Relaxed crystal structures

Cu5GaO3S (I4/mmm), relaxed in r2SCAN+rVV10:
{"group": "I4/mmm", "cell": {"a": 5.618, "c": 16.033}, "sites": [["Cu", "4d", 0, 0.5, 0.25], ["Cu", "16m", 0.2321, 0.2321, 0.0797], ["Ga", "4e", 0, 0, 0.246], ["O", "4e", 0, 0, 0.1182], ["O", "8f", 0.25, 0.25, 0.25], ["S", "4e", 0, 0, 0.3984]]}

Cu5GaO3S (P-3m1), relaxed in r2SCAN+rVV10:
{"group": "P-3m1", "cell": {"a": 5.876, "c": 17.975}, "sites": [["Ga", "1a", 0, 0, 0], ["Ga", "3e", 0.5, 0, 0], ["O", "2d", "1/3", "2/3", 0.0578], ["O", "6i", 0.8349, 0.1651, 0.0562], ["Cu", "2d", "1/3", "2/3", 0.1633], ["Cu", "6i", 0.8194, 0.1806, 0.1602], ["S", "2d", "2/3", "1/3", 0.2425], ["S", "2d", "1/3", "2/3", 0.2842], ["Cu", "2d", "2/3", "1/3", 0.3596], ["O", "2d", "2/3", "1/3", 0.4626], ["Cu", "3f", 0.5, 0, 0.5], ["Cu", "1b", 0, 0, 0.5], ["O", "2c", 0, 0, 0.3985], ["Cu", "6i", 0.1587, 0.8413, 0.3481]]}

Cu5GaO3S (P21/c), relaxed in r2SCAN+rVV10:
{"group": "P2_1/c", "cell": {"a": 17.03, "b": 5.914, "c": 5.191, "beta": 93.08}, "sites": [["Ga", "4e", -0.0007, 0.1249, 0.749], ["O", "4e", 0.0584, 0.1265, 0.4213], ["O", "4e", 0.0597, 0.6254, 0.433], ["Cu", "4e", 0.1687, 0.0991, 0.4606], ["Cu", "4e", 0.1687, 0.9174, 0.9252], ["S", "4e", 0.2685, 0.0026, 0.7086], ["Cu", "4e", 0.3582, 0.2524, 0.7452], ["Cu", "4e", 0.3557, 0.7463, 0.7039], ["O", "4e", 0.4246, 0.5023, 0.7367], ["Cu", "2b", 0.5, 0, 0], ["Cu", "2d", 0.5, 0, 0.5]]}

Cu5GaO3S (Cmc21), relaxed in r2SCAN+rVV10:
{"group": "Cmc2_1", "cell": {"a": 10.559, "b": 8.729, "c": 5.505}, "sites": [["Ga", "4a", 0, 0.1036, 0], ["O", "4a", 0, 0.0827, 0.3345], ["O", "8b", 0.187, 0.1275, 0.9751], ["Cu", "8b", 0.2495, 0.2556, 0.2191], ["Cu", "4a", 0, 0.2539, 0.536], ["Cu", "8b", 0.3267, -0.0058, 0.9539], ["S", "4a", 0, 0.3729, 0.8791]]}

Cu5AlO3S (Cmc21), no spin, relaxed in r2SCAN+rVV10:
{"group": "Cmc2_1", "cell": {"a": 9.172, "b": 10.508, "c": 5.305}, "sites": [["Al", "4a", 0, 0.0756, 0], ["O", "4a", 0, 0.0674, 0.3307], ["O", "8b", 0.1705, 0.145, 0.9265], ["Cu", "8b", 0.2426, 0.2607, 0.1685], ["Cu", "4a", 0, 0.2376, 0.4591], ["Cu", "8b", 0.3435, 0.0296, 0.8958], ["S", "4a", 0, 0.394, 0.7309]]}

Cu5GaO3S (P21/c), relaxed in r2SCAN+rVV10:
{"group": "P2_1/c", "cell": {"a": 32.439, "b": 5.961, "c": 5.175, "beta": 91.59}, "sites": [["Cu", "4e", 0.0001, 0.1252, 0.2518], ["O", "4e", 0.057, 0.1265, 0.261], ["O", "4e", 0.0568, 0.6239, 0.2592], ["Ga", "4e", 0.0881, 0.125, 0.599], ["Ga", "4e", 0.0872, 0.625, 0.5984], ["O", "4e", 0.1189, 0.1242, 0.9417], ["O", "4e", 0.1183, 0.626, 0.9333], ["Cu", "4e", 0.176, 0.0732, 0.9232], ["Cu", "4e", 0.1767, 0.871, 0.4655], ["S", "4e", 0.2296, -0.0368, 0.7098], ["Cu", "4e", 0.2356, 0.3224, 0.8537], ["Cu", "4e", 0.2928, 0.808, 0.8726], ["S", "4e", 0.301, 0.4612, 0.716], ["Cu", "4e", 0.3509, 0.5119, 0.9911], ["Cu", "4e", 0.3574, 0.465, 0.5032], ["O", "4e", 0.3943, 0.5105, 0.2355], ["Cu", "4e", 0.4265, 0.2579, 0.2352], ["Cu", "4e", 0.4274, 0.7584, 0.2398], ["O", "4e", 0.4601, 0.0096, 0.243], ["Cu", "2b", 0.5, 0, 0], ["Cu", "2d", 0.5, 0, 0.5]]}

Cu5GaO3S (Pc), relaxed in r2SCAN+rVV10:
{"group": "Pc", "cell": {"a": 32.376, "b": 5.922, "c": 5.17, "beta": 91.21}, "sites": [["Cu", "2a", 0, 0.8762, 0.25], ["Cu", "2a", 0, 0.3738, 0.2469], ["O", "2a", 0.057, 0.8765, 0.2571], ["O", "2a", 0.0569, 0.3737, 0.2557], ["O", "2a", 0.9431, 0.6246, 0.7395], ["O", "2a", 0.9428, 0.1253, 0.7416], ["Ga", "2a", 0.0884, 0.875, 0.5939], ["Ga", "2a", 0.0876, 0.3749, 0.5936], ["Ga", "2a", 0.9122, 0.6251, 0.4026], ["Ga", "2a", 0.912, 0.1254, 0.4041], ["O", "2a", 0.1193, 0.8746, 0.9355], ["O", "2a", 0.1187, 0.3759, 0.9271], ["O", "2a", 0.8809, 0.6233, 0.0593], ["O", "2a", 0.8809, 0.1239, 0.0723], ["Cu", "2a", 0.1768, 0.8259, 0.9176], ["Cu", "2a", 0.1774, 0.6172, 0.4522], ["S", "2a", 0.2298, 0.7106, 0.6998], ["Cu", "2a", 0.2354, 0.0814, 0.831], ["Cu", "2a", 0.2928, 0.5439, 0.857], ["S", "2a", 0.3018, 0.1861, 0.6791], ["Cu", "2a", 0.3398, 0.8234, 0.5484], ["Cu", "2a", 0.3591, 0.4114, 0.6245], ["S", "2a", 0.3993, 0.7119, 0.7746], ["Cu", "2a", 0.4128, 0.0552, 0.9385], ["Cu", "2a", 0.4659, 0.56, 0.9175], ["S", "2a", 0.4741, 0.211, 0.7638], ["Cu", "2a", 0.5243, 0.2632, 0.0369], ["Cu", "2a", 0.531, 0.2154, 0.5508], ["O", "2a", 0.5678, 0.2596, 0.2799], ["Cu", "2a", 0.6005, 0.007, 0.2781], ["Cu", "2a", 0.6013, 0.5076, 0.2824], ["O", "2a", 0.6345, 0.7584, 0.2844], ["Cu", "2a", 0.6746, 0.7517, 0.0398], ["Cu", "2a", 0.6746, 0.7504, 0.5399], ["O", "2a", 0.7147, 0.746, 0.795], ["Cu", "2a", 0.7477, -0.0026, 0.7898], ["Cu", "2a", 0.7485, 0.4977, 0.8064], ["O", "2a", 0.7809, 0.2463, 0.7996], ["Cu", "2a", 0.8236, 0.6596, 0.0816], ["Cu", "2a", 0.824, 0.8359, 0.5286]]}

Cu5GaO3S (P-1), relaxed in r2SCAN+rVV10:
{"group": "P-1", "cell": {"a": 32.621, "b": 5.965, "c": 5.193, "alpha": 89.49, "beta": 91.06, "gamma": 90.44}, "sites": [["Cu", "2i", 0.0001, 0.1215, 0.2485], ["Cu", "2i", -0.0002, 0.3731, 0.7522], ["O", "2i", 0.0567, 0.1255, 0.2568], ["O", "2i", 0.0567, 0.6273, 0.2558], ["O", "2i", 0.0562, 0.3759, 0.7573], ["O", "2i", 0.0566, 0.8786, 0.7574], ["Ga", "2i", 0.087, 0.1276, 0.5934], ["Ga", "2i", 0.0863, 0.6278, 0.593], ["Ga", "2i", 0.0869, 0.3783, 0.0944], ["Ga", "2i", 0.088, 0.8786, 0.0941], ["O", "2i", 0.1179, 0.1331, 0.9337], ["O", "2i", 0.1171, 0.6298, 0.9261], ["O", "2i", 0.1177, 0.3779, 0.4344], ["O", "2i", 0.1183, 0.8759, 0.4297], ["Cu", "2i", 0.1741, 0.141, 0.8642], ["Cu", "2i", 0.1761, 0.8727, 0.4958], ["Cu", "2i", 0.1756, 0.4253, 0.4459], ["Cu", "2i", 0.1746, 0.5975, 0.9217], ["S", "2i", 0.2296, 1.0345, 0.6845], ["S", "2i", 0.2242, 0.555, 0.2031], ["Cu", "2i", 0.2383, 0.3892, 0.8118], ["Cu", "2i", 0.2495, 0.8867, 0.3013], ["Cu", "2i", 0.2879, 0.8943, 0.8698], ["Cu", "2i", 0.2882, 0.4433, 0.3009], ["S", "2i", 0.3019, 0.5568, 0.7231], ["S", "2i", 0.3067, 1.0889, 0.2282], ["Cu", "2i", 0.3523, 0.4923, 0.9869], ["Cu", "2i", 0.3549, -0.0075, 0.4898], ["Cu", "2i", 0.3575, 0.5192, 0.5041], ["Cu", "2i", 0.3596, 1.0183, 0.0026], ["O", "2i", 0.3945, 0.4787, 0.2364], ["O", "2i", 0.396, -0.0399, 0.7398], ["Cu", "2i", 0.4254, 0.2229, 0.2413], ["Cu", "2i", 0.429, 0.7235, 0.2412], ["Cu", "2i", 0.4298, 0.207, 0.7411], ["Cu", "2i", 0.4268, 0.706, 0.7417], ["O", "2i", 0.4604, -0.0193, 0.2457], ["O", "2i", 0.461, 0.4633, 0.7457], ["Cu", "1d", 0.5, 0, 0], ["Cu", "1e", 0.5, 0.5, 0], ["Cu", "1f", 0.5, 0, 0.5], ["Cu", "1h", 0.5, 0.5, 0.5]]}

Cu5GaO3S (Pc), no spin, relaxed in r2SCAN+rVV10:
{"group": "Pc", "cell": {"a": 16.399, "b": 5.977, "c": 5.13, "beta": 95.95}, "sites": [["Ga", "2a", 0.003, 0.8748, 0.5832], ["Ga", "2a", 0, 0.3747, 0.583], ["O", "2a", 0.0642, 0.8741, 0.9403], ["O", "2a", 0.0618, 0.376, 0.9332], ["O", "2a", 0.9405, 0.8788, 0.2238], ["O", "2a", 0.939, 0.3747, 0.2345], ["Cu", "2a", 0.1778, 0.8223, 0.9508], ["Cu", "2a", 0.1785, 0.6192, 0.4872], ["S", "2a", 0.2837, 0.7126, 0.7589], ["Cu", "2a", 0.2951, 0.0732, 0.9019], ["Cu", "2a", 0.4106, 0.559, 0.9495], ["S", "2a", 0.4255, 0.2111, 0.7998], ["Cu", "2a", 0.5247, 0.2614, 0.1016], ["Cu", "2a", 0.5384, 0.2134, 0.6157], ["O", "2a", 0.6123, 0.2598, 0.3651], ["Cu", "2a", 0.6752, 0.0058, 0.3908], ["Cu", "2a", 0.6787, 0.5059, 0.3795], ["O", "2a", 0.741, 0.7585, 0.4101], ["Cu", "2a", 0.8273, 0.8466, 0.2195], ["Cu", "2a", 0.8255, 0.6683, 0.6668]]}

Cu5GaO3S (Pca21), relaxed in r2SCAN+rVV10:
{"group": "Pca2_1", "cell": {"a": 5.863, "b": 17.654, "c": 5.264}, "sites": [["Ga", "4a", 0.4123, 0.0443, 0.28], ["O", "4a", 0.3684, 0.0186, 0.6227], ["O", "4a", 0.4882, 0.1384, 0.1921], ["Cu", "4a", 0.7356, 0.2017, 0.2135], ["Cu", "4a", 0.2575, 0.2088, 0.2122], ["O", "4a", 0.9906, 0.2622, 0.2212], ["Cu", "4a", 0.0099, 0.3382, 0.9745], ["Cu", "4a", 0.9768, 0.3298, 0.4949], ["S", "4a", 0.9585, 0.4324, 0.7201], ["Cu", "4a", 0.297, 0.4515, 0.8994]]}

Cu5GaO3S (P21/c), relaxed in r2SCAN+rVV10:
{"group": "P2_1/c", "cell": {"a": 32.38, "b": 5.964, "c": 5.128, "beta": 94.17}, "sites": [["Cu", "4e", 0.0016, 0.2372, 0.2502], ["Cu", "4e", 0.0728, 0.014, 0.0281], ["Cu", "4e", 0.0739, 0.0196, 0.5316], ["Cu", "4e", 0.1258, 0.7491, 0.3008], ["Cu", "4e", 0.1709, 0.1784, 0.922], ["Cu", "4e", 0.2315, 0.0762, 0.5538], ["Cu", "4e", 0.2325, 0.6226, 0.5824], ["Cu", "4e", 0.4107, 0.1265, 0.9738], ["Cu", "4e", 0.4104, 0.5658, 0.9968], ["Cu", "4e", 0.4681, 0.6784, 0.6254], ["Ga", "4e", 0.3203, 0.1253, 0.2748], ["Ga", "4e", 0.3223, 0.6247, 0.2736], ["O", "4e", 0.0332, 0.519, 0.7653], ["O", "4e", 0.1132, 0.0639, 0.8021], ["O", "4e", 0.2895, 0.123, 0.5983], ["O", "4e", 0.2908, 0.6278, 0.5881], ["O", "4e", 0.352, 0.1274, 0.9603], ["O", "4e", 0.3529, 0.6224, 0.9502], ["S", "4e", 0.1791, 0.5294, 0.7853], ["S", "4e", 0.4636, 0.0393, 0.7579]]}
